Relaxed structures from a DFT study of these cases:
- tetrakis(dimethylamido)hafnium adsorbed on a full inhibitor layer of CF3COOH (bound by CF3COOH + OH* → C2O2F3* + H2O; 4.2 per nm²) on amorphous HfO2 with 6.7 OH per nm²
- the reaction Hf(NMe2)4 → HfC8H24N4(H)* (in which the surface's O-H bond parts, with what it took from the surface in brackets; Hf(NMe2)4 = tetrakis(dimethylamido)hafnium) at a full inhibitor layer of CF3COOH (bound by CF3COOH + OH* → C2O2F3* + H2O; 4.2 per nm²) on amorphous HfO2 with 6.7 OH per nm²
- the reaction [C2F3O2]* + Hf(NMe2)4 → NMe2* + [C2F3O2]Hf(NMe2)3* (Hf(NMe2)4 = tetrakis(dimethylamido)hafnium) at a full inhibitor layer of CF3COOH (bound by CF3COOH + OH* → C2O2F3* + H2O; 4.2 per nm²) on amorphous HfO2 with 6.7 OH per nm²
- the reaction O-H* + Hf(NMe2)4 → O-Hf(NMe2)3* + HNMe2 (Hf(NMe2)4 = tetrakis(dimethylamido)hafnium) at a full inhibitor layer of CF3COOH (bound by CF3COOH + OH* → C2O2F3* + H2O; 4.2 per nm²) on amorphous HfO2 with 6.7 OH per nm²
- tetrakis(dimethylamido)hafnium adsorbed on a full inhibitor layer of CF3COOH (bound by CF3COOH + OH* → C2O2F3* + H2O; 4.2 per nm²), less one molecule per cell, on amorphous HfO2 with 6.7 OH per nm²
- the reaction Hf(NMe2)4 → HfC8H24N4(H)* (in which the surface's O-H bond parts, with what it took from the surface in brackets; Hf(NMe2)4 = tetrakis(dimethylamido)hafnium) at a full inhibitor layer of CF3COOH (bound by CF3COOH + OH* → C2O2F3* + H2O; 4.2 per nm²), less one molecule per cell, on amorphous HfO2 with 6.7 OH per nm²
- the reaction [C2F3O2]* + Hf(NMe2)4 → NMe2* + [C2F3O2]Hf(NMe2)3* (Hf(NMe2)4 = tetrakis(dimethylamido)hafnium) at a full inhibitor layer of CF3COOH (bound by CF3COOH + OH* → C2O2F3* + H2O; 4.2 per nm²), less one molecule per cell, on amorphous HfO2 with 6.7 OH per nm²
- the reaction O-H* + Hf(NMe2)4 → O-Hf(NMe2)3* + HNMe2 (Hf(NMe2)4 = tetrakis(dimethylamido)hafnium) at a full inhibitor layer of CF3COOH (bound by CF3COOH + OH* → C2O2F3* + H2O; 4.2 per nm²), less one molecule per cell, on amorphous HfO2 with 6.7 OH per nm²

They can include metastable forms and reference structures, such as a clean host or a free molecule. Learned potentials proposed many of the starting structures, and made any amorphous part.

A slab (C18F15H33Hf29N4O68), relaxed in r2SCAN+rVV10 with the first 49 atoms held:
167
Lattice="11.0452 0 0 -0.3012 10.8186 0 0 0 32.5" pbc="T T F"
H 3.936 6.808 6
O 4.147 7.473 6.655
H 0.503 1.544 7.021
H 2.618 3.776 7.005
O 1.034 0.885 7.479
O 1.971 3.436 7.627
H 6.892 8.544 7.691
O 1.544 9.102 7.87
O 9.528 8.735 8.066
Hf 3.057 7.979 8.209
H 4.377 10.627 8.22
O 2.018 6.307 8.3
O 4.565 9.685 8.312
O 6.901 8.257 8.61
Hf -0.088 9.996 8.559
O 10.165 4.413 8.75
Hf 2.333 1.742 8.914
O 4.261 1.958 8.916
Hf 1.026 4.792 8.981
H 6.879 6.044 8.958
O 9.872 0.572 9.287
O 6.962 5.309 9.578
O 7.571 2.533 9.751
Hf 8.725 8.243 9.782
O 1.72 0.124 9.932
Hf 5.617 9.168 10.042
O 1.548 3.061 10.13
Hf 8.717 4.309 10.109
O 3.958 7.954 10.117
Hf 5.618 2.347 10.356
O 9.403 6.454 10.389
O 10.53 9.066 10.431
O 5.564 0.263 10.567
Hf 8.797 1.012 10.78
O 7.66 9.826 10.836
O 0.983 5.385 10.872
O 5.046 4.194 10.951
O 6.887 7.56 10.973
O 9.74 2.813 11.216
Hf 6.206 5.764 11.69
O 1.466 8.172 11.661
Hf 0.733 10.249 11.7
Hf -0.152 6.857 11.828
Hf 0.517 3.438 11.92
O 7.726 4.499 11.956
O 4.279 2.079 12.061
O 6.846 1.814 12.203
Hf 3.387 7.977 12.179
O 5.192 9.052 12.168
O 10.002 0.195 12.226
O 1.042 1.492 12.362
O 4.172 6.133 12.358
O 10.265 5.049 12.568
O 2.824 10.173 12.58
Hf 5.191 0.314 12.692
Hf 4.016 3.965 12.759
O 9.372 8.112 12.779
Hf 7.349 8.708 12.792
O 2.065 4.102 13.22
O 6.792 6.85 13.46
Hf 7.452 3.163 13.571
O 5.782 4.369 13.569
O 6.653 10.449 13.644
O 0.422 9.906 13.688
O 0.392 6.856 13.904
Hf 10.759 1.057 13.982
O -0.046 3.137 14.066
O 8.822 1.736 14.175
O 2.899 8.087 14.227
Hf 10.311 5.118 14.54
O 4.339 0.261 14.638
O 3.833 3.096 14.744
Hf 10.091 8.604 14.724
Hf 2.239 10.022 14.656
O 8.346 4.69 14.785
O 7.883 8.645 14.92
O 6.445 1.977 14.993
H 5.748 4.974 14.986
O 1.639 1.162 15.085
Hf 1.807 3.21 15.114
Hf 7.922 0.286 15.302
Hf 7.547 6.596 15.324
O 9.566 10.511 15.267
Hf 1.757 6.921 15.511
O 9.556 6.779 15.593
O 0.915 4.977 15.702
O 0.817 8.698 15.8
Hf 4.723 1.761 15.938
O 5.962 5.389 15.895
O 3.419 5.892 15.868
O 10.609 2.354 16.499
O 3.043 9.488 16.734
O 6.206 0.145 16.806
O 8.457 1.806 16.893
C 9.507 2.481 17.048
O 2.937 3.273 17.013
Hf 4.391 4.939 17.181
O 5.485 3.118 17.39
H 6.451 3.18 17.4
O 7.283 7.128 17.422
O 3.585 0.747 17.512
O 7.79 10.066 17.463
C 2.962 10.358 17.622
O 1.417 6.821 17.693
C 6.668 10.486 17.723
H 2.597 2.897 17.836
F 10.209 4.613 17.895
F 8.098 4.167 17.998
C 9.34 3.62 18.089
C 6.728 6.67 18.439
O 5.66 6.014 18.512
C 1.935 6.221 18.642
O 3.032 5.596 18.674
F 0.974 9.951 18.775
C 2.299 9.967 18.963
F 5.238 9.419 19.225
C 6.116 10.446 19.154
F 9.485 3.156 19.331
F 2.679 8.753 19.38
F 5.767 0.751 19.454
F 8.421 7.788 19.687
H 4.262 2.966 19.782
C 7.433 6.914 19.802
F 2.886 0.029 19.919
C 1.168 6.198 19.987
F 0.124 7.016 19.979
F 7.072 10.249 20.046
F 0.73 4.947 20.217
F 7.937 5.753 20.249
H 2.583 2.955 20.387
C 3.621 3.165 20.662
F 6.556 7.359 20.707
H 10.773 0.563 20.751
H 3.699 4.242 20.879
F 1.976 6.54 20.996
H 6.104 2.428 21.444
H 0.434 10.161 21.54
C 0.143 0.243 21.719
H 10.75 2.879 21.718
H 4.102 8.603 21.739
N 4.011 2.36 21.791
H 5.026 10.099 21.959
C 5.363 2.656 22.225
N 0.95 1.278 22.325
H 10.035 10.78 22.358
H 5.485 3.718 22.493
C 4.376 9.382 22.465
C 0.168 2.461 22.624
Hf 2.876 1.153 22.978
N 3.217 10.052 23.002
H 5.625 2.064 23.109
H 0.796 3.247 23.057
H 1.961 8.342 23.064
H 10.406 2.253 23.342
H 4.967 8.894 23.255
C 2.33 9.151 23.712
H 3.022 3.92 24.124
H 1.447 9.687 24.088
H 2.82 8.686 24.58
N 3.023 1.947 24.854
C 3.023 3.377 25.075
H 2.144 3.708 25.65
H 3.916 3.697 25.635
H 3.127 0.143 25.925
C 3.098 1.22 26.102
H 4.004 1.486 26.668
H 2.236 1.432 26.753

A slab (C18F15H33Hf29N4O68), relaxed in r2SCAN+rVV10 with the first 49 atoms held:
167
Lattice="11.0452 0 0 -0.3012 10.8186 0 0 0 32.5" pbc="T T F"
H 3.936 6.808 6
O 4.147 7.473 6.655
H 0.503 1.544 7.021
H 2.618 3.776 7.005
O 1.034 0.885 7.479
O 1.971 3.436 7.627
H 6.892 8.544 7.691
O 1.544 9.102 7.87
O 9.528 8.735 8.066
Hf 3.057 7.979 8.209
H 4.377 10.627 8.22
O 2.018 6.307 8.3
O 4.565 9.685 8.312
O 6.901 8.257 8.61
Hf -0.088 9.996 8.559
O 10.165 4.413 8.75
Hf 2.333 1.742 8.914
O 4.261 1.958 8.916
Hf 1.026 4.792 8.981
H 6.879 6.044 8.958
O 9.872 0.572 9.287
O 6.962 5.309 9.578
O 7.571 2.533 9.751
Hf 8.725 8.243 9.782
O 1.72 0.124 9.932
Hf 5.617 9.168 10.042
O 1.548 3.061 10.13
Hf 8.717 4.309 10.109
O 3.958 7.954 10.117
Hf 5.618 2.347 10.356
O 9.403 6.454 10.389
O 10.53 9.066 10.431
O 5.564 0.263 10.567
Hf 8.797 1.012 10.78
O 7.66 9.826 10.836
O 0.983 5.385 10.872
O 5.046 4.194 10.951
O 6.887 7.56 10.973
O 9.74 2.813 11.216
Hf 6.206 5.764 11.69
O 1.466 8.172 11.661
Hf 0.733 10.249 11.7
Hf -0.152 6.857 11.828
Hf 0.517 3.438 11.92
O 7.726 4.499 11.956
O 4.279 2.079 12.061
O 6.846 1.814 12.203
Hf 3.387 7.977 12.179
O 5.192 9.052 12.168
O 10.001 0.194 12.225
O 1.04 1.492 12.357
O 4.173 6.131 12.357
O 10.268 5.05 12.568
O 2.827 10.177 12.58
Hf 5.195 0.315 12.692
Hf 4.017 3.964 12.763
O 9.372 8.11 12.778
Hf 7.35 8.707 12.792
O 2.067 4.098 13.227
O 6.789 6.851 13.461
Hf 7.451 3.163 13.575
O 5.782 4.366 13.573
O 6.653 10.449 13.648
O 0.42 9.904 13.684
O 0.388 6.86 13.91
Hf 10.759 1.058 13.978
O -0.049 3.138 14.067
O 8.82 1.736 14.176
O 2.885 8.08 14.21
Hf 10.311 5.121 14.54
O 4.35 0.268 14.643
Hf 2.242 10.031 14.646
Hf 10.092 8.604 14.725
O 3.838 3.097 14.759
O 8.345 4.696 14.773
O 7.887 8.644 14.914
O 6.448 1.978 15.013
H 5.75 4.971 14.99
O 1.643 1.161 15.069
Hf 1.804 3.209 15.121
Hf 7.923 0.284 15.305
Hf 7.545 6.596 15.324
O 9.569 10.512 15.261
Hf 1.756 6.931 15.513
O 9.554 6.779 15.602
O 0.905 4.979 15.716
O 0.819 8.71 15.806
O 5.961 5.387 15.899
O 3.412 5.885 15.856
Hf 4.723 1.761 15.959
O 10.653 2.352 16.509
O 3.121 9.394 16.634
O 6.254 0.186 16.881
O 8.497 1.812 16.897
O 2.943 3.235 17.011
C 9.556 2.47 17.07
Hf 4.376 4.938 17.173
O 5.481 3.134 17.414
H 6.446 3.203 17.415
O 7.262 7.153 17.417
O 7.848 10.063 17.435
O 3.63 0.629 17.487
C 3.155 10.208 17.575
O 1.449 6.845 17.701
H 2.536 2.947 17.841
C 6.788 10.588 17.766
F 8.247 4.285 17.878
C 9.382 3.577 18.144
F 10.39 4.447 18.158
C 6.687 6.715 18.43
O 5.615 6.061 18.493
O 2.976 5.515 18.681
C 1.929 6.221 18.655
C 2.899 9.623 18.979
F 3.544 8.449 19.109
F 1.587 9.397 19.128
C 6.474 10.802 19.258
F 5.932 0.997 19.435
H 1.524 1.234 19.413
F 9.248 3.053 19.363
H 1.422 2.993 19.599
H 3.011 2.169 19.655
F 8.208 8.008 19.737
F 5.909 9.683 19.748
C 7.385 6.968 19.797
F 7.888 0.224 19.94
F 0.035 6.971 19.897
F 3.299 10.436 19.943
C 1.957 2.093 19.951
C 1.189 6.329 20.016
F 8.102 5.878 20.118
H 6.481 3.502 20.542
F 0.949 5.11 20.518
H 4.492 4.986 20.694
F 6.488 7.171 20.761
F 1.959 6.986 20.897
H -0.022 0.963 21.323
N 1.856 1.938 21.382
H 10.935 2.718 21.551
C 6.285 3.232 21.592
C 4.329 4.611 21.713
C 0.474 1.82 21.804
H 6.688 2.231 21.754
N 4.875 3.277 21.895
H 3.243 4.616 21.881
H 4.051 8.965 22.126
H 6.859 3.936 22.214
H 2.401 9.6 22.246
H 4.774 5.342 22.404
Hf 3.48 1.989 22.632
C 3.375 9.584 22.737
N 4.178 0.106 22.908
H 0.415 1.681 22.885
H 5.949 10.466 23.052
C 5.443 0.135 23.62
H 3.26 9.072 23.706
H 5.765 1.17 23.805
H 3.293 4.647 24.304
N 2.793 2.61 24.447
H 5.075 10.459 24.6
H 2.189 0.662 24.962
C 2.82 3.948 24.996
H 1.806 4.321 25.207
C 2.186 1.675 25.373
H 1.142 1.943 25.596
H 3.381 3.987 25.942
H 2.724 1.645 26.333

A slab (C18F15H33Hf29N4O68), relaxed in r2SCAN+rVV10 with the first 49 atoms held:
167
Lattice="11.0452 0 0 -0.3012 10.8186 0 0 0 32.5" pbc="T T F"
H 3.936 6.808 6
O 4.147 7.473 6.655
H 0.503 1.544 7.021
H 2.618 3.776 7.005
O 1.034 0.885 7.479
O 1.971 3.436 7.627
H 6.892 8.544 7.691
O 1.544 9.102 7.87
O 9.528 8.735 8.066
Hf 3.057 7.979 8.209
H 4.377 10.627 8.22
O 2.018 6.307 8.3
O 4.565 9.685 8.312
O 6.901 8.257 8.61
Hf -0.088 9.996 8.559
O 10.165 4.413 8.75
Hf 2.333 1.742 8.914
O 4.261 1.958 8.916
Hf 1.026 4.792 8.981
H 6.879 6.044 8.958
O 9.872 0.572 9.287
O 6.962 5.309 9.578
O 7.571 2.533 9.751
Hf 8.725 8.243 9.782
O 1.72 0.124 9.932
Hf 5.617 9.168 10.042
O 1.548 3.061 10.13
Hf 8.717 4.309 10.109
O 3.958 7.954 10.117
Hf 5.618 2.347 10.356
O 9.403 6.454 10.389
O 10.53 9.066 10.431
O 5.564 0.263 10.567
Hf 8.797 1.012 10.78
O 7.66 9.826 10.836
O 0.983 5.385 10.872
O 5.046 4.194 10.951
O 6.887 7.56 10.973
O 9.74 2.813 11.216
Hf 6.206 5.764 11.69
O 1.466 8.172 11.661
Hf 0.733 10.249 11.7
Hf -0.152 6.857 11.828
Hf 0.517 3.438 11.92
O 7.726 4.499 11.956
O 4.279 2.079 12.061
O 6.846 1.814 12.203
Hf 3.387 7.977 12.179
O 5.192 9.052 12.168
O 10.005 0.195 12.221
O 1.045 1.493 12.358
O 4.173 6.133 12.358
O 10.268 5.05 12.568
O 2.829 10.178 12.584
Hf 5.189 0.314 12.694
Hf 4.015 3.963 12.76
O 9.373 8.111 12.777
Hf 7.35 8.705 12.793
O 2.065 4.104 13.225
O 6.788 6.849 13.461
Hf 7.448 3.166 13.572
O 5.778 4.366 13.573
O 6.653 10.448 13.648
O 0.423 9.904 13.684
O 0.388 6.859 13.91
Hf 10.76 1.059 13.974
O -0.047 3.137 14.067
O 8.822 1.742 14.173
O 2.889 8.082 14.219
Hf 10.309 5.12 14.54
O 4.349 0.263 14.65
O 3.834 3.086 14.744
Hf 10.09 8.604 14.723
Hf 2.239 10.029 14.655
O 8.342 4.7 14.767
O 7.889 8.639 14.909
O 6.447 1.975 15.01
H 5.74 4.977 14.994
O 1.635 1.163 15.079
Hf 1.805 3.212 15.118
Hf 7.924 0.292 15.298
Hf 7.543 6.598 15.328
O 9.569 10.515 15.252
Hf 1.752 6.928 15.513
O 9.553 6.779 15.604
O 0.901 4.978 15.717
O 0.817 8.709 15.805
O 5.952 5.395 15.901
O 3.4 5.867 15.858
Hf 4.723 1.764 15.954
O 10.625 2.401 16.529
O 3.102 9.425 16.664
O 6.271 0.17 16.89
O 8.474 1.831 16.896
O 2.949 3.222 17.004
C 9.517 2.515 17.067
Hf 4.371 4.938 17.182
O 5.486 3.139 17.402
H 6.451 3.214 17.389
O 7.242 7.173 17.417
O 7.887 10.059 17.393
O 3.658 0.655 17.515
C 3.155 10.239 17.604
F 8.174 4.365 17.743
O 1.446 6.853 17.702
C 6.828 10.569 17.75
H 2.556 2.877 17.819
C 9.292 3.662 18.094
F 10.298 4.53 18.135
C 6.663 6.733 18.426
O 5.584 6.089 18.485
O 2.968 5.521 18.687
C 1.912 6.213 18.653
H 1.359 1.226 18.992
C 2.891 9.669 19.015
F 3.53 8.496 19.168
F 1.579 9.446 19.161
C 6.55 10.756 19.249
F 9.078 3.184 19.321
F 6.089 1.008 19.468
H 0.542 2.729 19.457
H 2.301 2.616 19.612
C 1.365 2.051 19.726
F 5.901 9.67 19.71
C 7.356 6.956 19.799
F 8.201 7.978 19.761
F 7.981 0.073 19.928
F -0.055 6.834 19.858
C 1.143 6.28 20.001
F 3.288 10.5 19.967
F 8.048 5.845 20.106
H 4.495 4.056 20.162
H 4.49 2.32 20.537
F 0.989 5.05 20.51
H 10.727 10.758 20.668
F 6.459 7.16 20.762
F 1.843 7.006 20.884
C 4.669 3.316 20.962
H 10.191 1.445 21.089
N 1.262 1.583 21.083
H 5.739 3.365 21.222
C 0.039 0.838 21.303
H 3.828 5.661 21.953
N 3.81 3.553 22.1
H 3.468 9.183 22.185
H 11.018 0.514 22.347
H 5.455 10.61 22.414
Hf 2.627 1.972 22.569
C 4.01 4.859 22.683
H 1.887 9.819 22.662
C 2.95 9.814 22.925
N 3.783 0.342 22.951
H 0.529 3.785 23.128
H 5.04 4.984 23.051
C 5.209 0.354 23.189
H 5.59 1.379 23.195
H 3.331 5.005 23.526
H 3.052 9.319 23.903
C 0.544 3.358 24.139
H 5.161 10.714 24.158
N 1.579 2.35 24.258
H 10.588 2.941 24.332
H 0.699 4.188 24.845
H 2.397 0.986 25.611
C 1.612 1.743 25.567
H 0.654 1.259 25.816
H 1.811 2.487 26.353

A slab (C10F15H9Hf28O68), relaxed in r2SCAN+rVV10 with the first 49 atoms held:
130
Lattice="11.0452 0 0 -0.3012 10.8186 0 0 0 27.5" pbc="T T F"
H 3.936 6.808 6
O 4.147 7.473 6.655
H 0.503 1.544 7.021
H 2.618 3.776 7.005
O 1.034 0.885 7.479
O 1.971 3.436 7.627
H 6.892 8.544 7.691
O 1.544 9.102 7.869
O 9.528 8.735 8.066
Hf 3.057 7.979 8.209
H 4.377 10.627 8.22
O 2.018 6.307 8.3
O 4.565 9.685 8.312
O 6.901 8.257 8.61
Hf -0.088 9.996 8.559
O 10.165 4.413 8.75
Hf 2.333 1.742 8.914
O 4.261 1.958 8.916
Hf 1.026 4.792 8.981
H 6.879 6.044 8.958
O 9.872 0.572 9.287
O 6.962 5.309 9.578
O 7.571 2.533 9.751
Hf 8.725 8.243 9.782
O 1.72 0.124 9.932
Hf 5.617 9.168 10.042
O 1.548 3.061 10.13
Hf 8.717 4.309 10.109
O 3.958 7.954 10.117
Hf 5.618 2.347 10.356
O 9.403 6.454 10.389
O 10.53 9.066 10.431
O 5.564 0.263 10.567
Hf 8.797 1.012 10.78
O 7.66 9.826 10.836
O 0.983 5.385 10.872
O 5.046 4.194 10.951
O 6.887 7.56 10.973
O 9.74 2.813 11.215
Hf 6.206 5.764 11.69
O 1.466 8.172 11.661
Hf 0.733 10.249 11.7
Hf -0.152 6.857 11.828
Hf 0.517 3.438 11.92
O 7.726 4.499 11.956
O 4.279 2.079 12.061
O 6.846 1.814 12.203
Hf 3.387 7.977 12.179
O 5.192 9.052 12.168
O 10.002 0.194 12.226
O 1.042 1.492 12.36
O 4.172 6.132 12.357
O 10.266 5.05 12.567
O 2.827 10.174 12.583
Hf 5.189 0.314 12.693
Hf 4.017 3.964 12.76
O 9.374 8.111 12.779
Hf 7.351 8.708 12.79
O 2.066 4.102 13.221
O 6.792 6.852 13.459
Hf 7.45 3.162 13.574
O 5.782 4.369 13.57
O 6.651 10.448 13.645
O 0.422 9.906 13.687
O 0.392 6.857 13.907
Hf 10.758 1.058 13.98
O -0.047 3.138 14.062
O 8.819 1.735 14.176
O 2.894 8.084 14.223
Hf 10.311 5.119 14.539
O 4.343 0.262 14.646
O 3.837 3.093 14.746
Hf 10.093 8.605 14.724
Hf 2.239 10.025 14.656
O 8.347 4.693 14.777
O 7.887 8.646 14.914
O 6.44 1.976 15.003
H 5.752 4.977 14.973
O 1.637 1.163 15.08
Hf 1.808 3.211 15.111
Hf 7.918 0.284 15.302
Hf 7.549 6.599 15.322
O 9.566 10.511 15.263
Hf 1.756 6.924 15.512
O 9.558 6.779 15.598
O 0.908 4.975 15.71
O 3.411 5.872 15.847
O 0.82 8.703 15.805
O 5.963 5.393 15.885
Hf 4.717 1.758 15.956
O 10.616 2.364 16.494
O 3.079 9.457 16.698
O 6.221 0.172 16.856
O 8.465 1.813 16.891
C 9.517 2.486 17.047
O 2.95 3.238 17.003
Hf 4.391 4.938 17.163
O 5.485 3.128 17.402
H 6.451 3.189 17.404
O 7.269 7.149 17.413
O 7.819 10.073 17.433
O 3.599 0.698 17.531
C 3.065 10.287 17.626
O 1.453 6.822 17.699
C 6.737 10.559 17.75
H 2.572 2.897 17.824
F 8.148 4.248 17.885
F 10.288 4.543 18.016
C 9.338 3.616 18.096
C 6.697 6.704 18.426
O 5.631 6.042 18.488
C 1.926 6.168 18.636
O 3.01 5.521 18.673
F 1.302 9.62 19.017
C 2.633 9.763 19.016
C 6.349 10.686 19.233
F 9.314 3.123 19.333
F 3.182 8.566 19.263
F 5.884 0.935 19.445
F 5.647 9.585 19.577
F 8.183 8.023 19.737
C 7.392 6.959 19.791
F -0.04 6.746 19.857
C 1.123 6.117 19.96
F 2.968 10.594 19.997
F 7.421 10.765 20.005
F 8.141 5.886 20.093
F 0.893 4.837 20.292
F 6.496 7.127 20.76
F 1.831 6.678 20.946

A slab (C18F15H33Hf29N4O68), relaxed in r2SCAN+rVV10 with the first 49 atoms held:
167
Lattice="11.0452 0 0 -0.3012 10.8186 0 0 0 32.5" pbc="T T F"
H 3.936 6.808 6
O 4.147 7.473 6.655
H 0.503 1.544 7.021
H 2.618 3.776 7.005
O 1.034 0.885 7.479
O 1.971 3.436 7.627
H 6.892 8.544 7.691
O 1.544 9.102 7.869
O 9.528 8.735 8.066
Hf 3.057 7.979 8.209
H 4.377 10.627 8.22
O 2.018 6.307 8.3
O 4.565 9.685 8.312
O 6.901 8.257 8.61
Hf -0.088 9.996 8.559
O 10.165 4.413 8.75
Hf 2.333 1.742 8.914
O 4.261 1.958 8.916
Hf 1.026 4.792 8.981
H 6.879 6.044 8.958
O 9.872 0.572 9.287
O 6.962 5.309 9.578
O 7.571 2.533 9.751
Hf 8.725 8.243 9.782
O 1.72 0.124 9.932
Hf 5.617 9.168 10.042
O 1.548 3.061 10.13
Hf 8.717 4.309 10.109
O 3.958 7.954 10.117
Hf 5.618 2.347 10.356
O 9.403 6.454 10.389
O 10.53 9.066 10.431
O 5.564 0.263 10.567
Hf 8.797 1.012 10.78
O 7.66 9.826 10.836
O 0.983 5.385 10.872
O 5.046 4.194 10.951
O 6.887 7.56 10.973
O 9.74 2.813 11.216
Hf 6.206 5.764 11.69
O 1.466 8.172 11.661
Hf 0.733 10.249 11.7
Hf -0.152 6.857 11.828
Hf 0.517 3.438 11.92
O 7.726 4.499 11.956
O 4.279 2.079 12.061
O 6.846 1.814 12.203
Hf 3.387 7.977 12.179
O 5.192 9.052 12.168
O 9.991 0.171 12.226
O 1.014 1.492 12.307
O 4.173 6.135 12.365
O 10.248 5.059 12.554
O 2.828 10.164 12.621
Hf 5.167 0.294 12.688
Hf 4.012 3.958 12.767
O 9.402 8.101 12.78
Hf 7.371 8.715 12.76
O 2.055 4.157 13.245
O 6.803 6.874 13.434
Hf 7.433 3.178 13.576
O 5.761 4.343 13.597
O 6.651 10.451 13.582
O 0.439 9.899 13.678
O 0.441 6.837 13.912
Hf 10.755 1.079 13.962
O -0.038 3.163 14.038
O 8.812 1.736 14.161
O 2.988 8.043 14.308
Hf 10.272 5.137 14.53
O 4.381 0.191 14.704
O 3.764 3.021 14.704
Hf 10.157 8.584 14.712
Hf 2.196 10.062 14.707
O 8.297 4.725 14.801
O 1.603 1.203 14.902
O 7.928 8.702 14.878
O 6.5 1.909 15.075
Hf 1.797 3.271 15.127
Hf 7.967 0.192 15.233
H 5.468 5.357 15.17
Hf 7.547 6.661 15.311
O 9.62 10.491 15.276
Hf 1.856 6.83 15.522
O 9.581 6.806 15.576
O 0.783 4.969 15.77
O 0.925 8.683 15.775
Hf 4.752 1.795 15.891
O 5.817 5.84 15.949
O 3.184 5.397 16.123
O 10.591 2.237 16.343
O 8.533 1.519 16.92
O 6.543 10.262 16.888
C 9.536 2.274 16.992
O 2.374 10.793 16.973
O 2.744 2.207 17.052
O 5.368 3.431 17.134
H 6.333 3.487 17.112
C 2.32 1.062 17.438
O 7.577 7.226 17.405
Hf 4.476 5.266 17.631
O 1.922 7.389 17.678
O 5.274 0.759 17.765
F 8.201 4.077 17.751
C 5.918 10.776 17.85
C 9.341 3.39 18.042
O 4.139 7.398 17.989
F 10.328 4.281 18.06
C 2.958 7.715 18.285
F 0.337 0.2 18.417
C 7.215 6.707 18.484
C 1.324 1.068 18.622
O 6.259 5.942 18.7
F 0.795 2.287 18.794
O 3.629 4.621 19.233
F 9.199 2.865 19.256
F 3.488 9.775 19.279
C 6.398 10.365 19.261
H 6.259 3.392 19.441
F 6.204 9.048 19.436
F 7.704 10.62 19.374
F 8.912 8.041 19.525
C 2.842 8.627 19.529
F 1.958 0.758 19.748
H 0.218 6.128 19.655
C 8.134 6.977 19.702
F 8.937 5.9 19.843
F 1.579 8.899 19.839
H 1.267 4.093 19.853
H 1.898 6.422 20.134
F 6.054 0.192 20.219
C 0.958 5.987 20.444
C 6.618 3.374 20.47
H 7.095 2.398 20.64
H 7.409 4.13 20.573
F 3.435 8.061 20.582
N 1.204 4.569 20.748
F 7.452 7.119 20.834
H 10.173 4.155 21.007
H 4.074 1.12 21.219
Hf 3.581 4.176 21.262
H 0.622 6.502 21.342
N 5.541 3.593 21.394
C 0.087 3.966 21.49
H 0.253 2.894 21.575
H 2.719 0.401 22.103
C 3.489 1.188 22.136
H 5.696 6.109 22.249
N 2.907 2.505 22.282
H 0.049 4.39 22.494
N 3.645 5.768 22.539
H 4.764 7.565 22.634
C 6.005 3.337 22.748
C 4.868 6.49 22.844
H 6.382 2.309 22.854
H 4.156 0.945 22.979
H 6.826 4.017 23.025
H 2.346 7.342 23.106
H 1.635 5.723 23.175
C 2.557 6.286 23.337
H 1.297 1.903 23.538
C 2.167 2.58 23.523
H 5.202 3.479 23.476
H 1.802 3.591 23.714
H 5.134 6.393 23.908
H 2.8 2.3 24.381
H 2.787 6.231 24.412
